Relaxed structures: Si0.25Ge0.75/Si0.46875Ge0.53125 on Si(110)

Each layer is strained to the substrate's lattice, and an alloy is one quasirandom cell.

A superlattice of the two layers (Ge82Si46), relaxed in r2SCAN:
128
Lattice="7.682 0 0 0 10.864 0 0 0 31.859" pbc="T T T"
Ge 1.927 9.448 0.941
Ge 0.014 0.029 0.969
Ge 3.829 0.027 0.98
Ge 1.925 4.081 0.985
Ge 5.755 4.116 0.985
Si 0.007 5.452 0.983
Si 3.831 5.486 1.001
Ge 5.757 9.486 1.006
Ge 0.001 1.345 3
Ge 3.84 1.339 3.004
Ge 1.925 2.768 3.036
Ge 5.757 2.755 2.99
Si 3.843 6.729 3.001
Ge 7.678 6.75 2.974
Ge 1.95 8.131 2.98
Ge 5.73 8.149 3.037
Si 1.949 4.101 5.004
Ge 5.729 4.06 5.028
Ge 0.014 5.433 5.009
Si 3.826 5.453 4.982
Si 5.758 9.449 5.038
Ge 1.923 9.483 4.993
Ge 3.878 10.861 5.016
Ge 7.644 10.856 5.005
Ge 3.864 1.373 7.009
Ge 7.659 1.38 6.997
Ge 1.928 2.782 6.98
Si 5.753 2.757 7.014
Ge 3.866 6.751 6.998
Ge 7.654 6.774 7.031
Ge 1.924 8.151 7.007
Si 5.754 8.16 6.991
Ge 3.845 0.029 9.012
Ge 7.677 0.021 9.006
Ge 1.925 4.115 9.014
Ge 5.756 4.087 8.991
Si 3.852 5.477 9.026
Si 7.67 5.455 9.011
Ge 1.928 9.484 9.017
Ge 5.753 9.458 8.992
Ge 3.845 1.344 11.033
Ge 7.679 1.347 11.024
Ge 1.923 2.77 11.046
Ge 5.759 2.757 11.017
Si 3.849 6.729 11.017
Ge 7.673 6.746 11.007
Ge 1.951 8.125 11.024
Ge 5.73 8.147 11.044
Ge 3.878 -0.001 13.045
Si 1.95 4.098 13.02
Ge 0.015 5.433 13.046
Si 3.825 5.453 12.994
Ge 1.924 9.48 13.038
Si 5.757 9.452 13.041
Ge 7.645 10.853 13.023
Ge 5.728 4.061 13.053
Ge 3.864 1.365 15.047
Ge 7.659 1.379 15.01
Ge 1.927 2.776 14.991
Si 5.755 2.756 15.041
Ge 3.866 6.752 15.005
Si 5.752 8.164 14.995
Ge 7.653 6.778 15.069
Ge 1.927 8.155 15.057
Ge 7.678 0.024 17.018
Ge 1.921 4.114 17.018
Ge 5.763 4.086 17.019
Si 3.849 5.462 17.015
Ge 5.758 9.46 16.993
Ge 3.844 0.034 17.068
Si 7.675 5.473 17.063
Ge 1.922 9.472 17.087
Si 3.841 1.356 19.029
Ge 7.681 1.352 19.034
Ge 1.948 2.751 19.035
Ge 5.733 2.75 19.048
Si 0.026 6.747 19.031
Ge 3.816 6.749 19.029
Ge 5.792 8.134 19.031
Si 1.894 8.128 19.057
Si 1.92 4.079 21.013
Si 5.762 4.118 20.99
Si 0.012 5.42 20.968
Si 3.829 5.42 21.024
Si 1.922 9.436 21
Si 5.762 9.491 20.982
Ge 0.015 10.838 21.028
Ge 3.828 10.839 20.959
Ge 3.814 1.371 22.947
Si 1.895 2.746 22.937
Ge 5.792 2.749 22.933
Si 1.949 8.131 22.943
Ge 5.731 8.136 22.929
Si 0.03 1.372 22.952
Ge 0.026 6.755 22.952
Si 3.815 6.754 22.957
Ge 0.015 0.032 24.911
Ge 1.921 4.08 24.918
Ge 5.762 4.114 24.942
Si 3.83 5.471 24.919
Ge 1.922 9.437 24.943
Ge 5.762 9.487 24.938
Ge 3.829 0.032 24.965
Si 0.012 5.47 24.963
Ge 0.004 1.349 26.94
Si 3.836 1.351 26.93
Ge 5.731 2.748 26.95
Si 0.032 6.749 26.927
Ge 3.812 6.748 26.943
Si 1.894 8.132 26.943
Ge 1.95 2.749 26.954
Ge 5.793 8.133 26.954
Si 1.919 4.081 28.928
Si 5.763 4.115 28.894
Si 0.012 5.419 28.862
Si 3.83 5.419 28.942
Si 1.921 9.438 28.885
Si 5.764 9.487 28.909
Ge 0.015 10.84 28.94
Ge 3.83 10.836 28.861
Ge 3.814 1.379 30.839
Ge 5.791 2.749 30.837
Ge 0.027 6.751 30.844
Si 1.948 8.126 30.822
Si 0.028 1.374 30.87
Si 1.895 2.751 30.856
Si 3.816 6.752 30.879
Ge 5.733 8.13 30.855
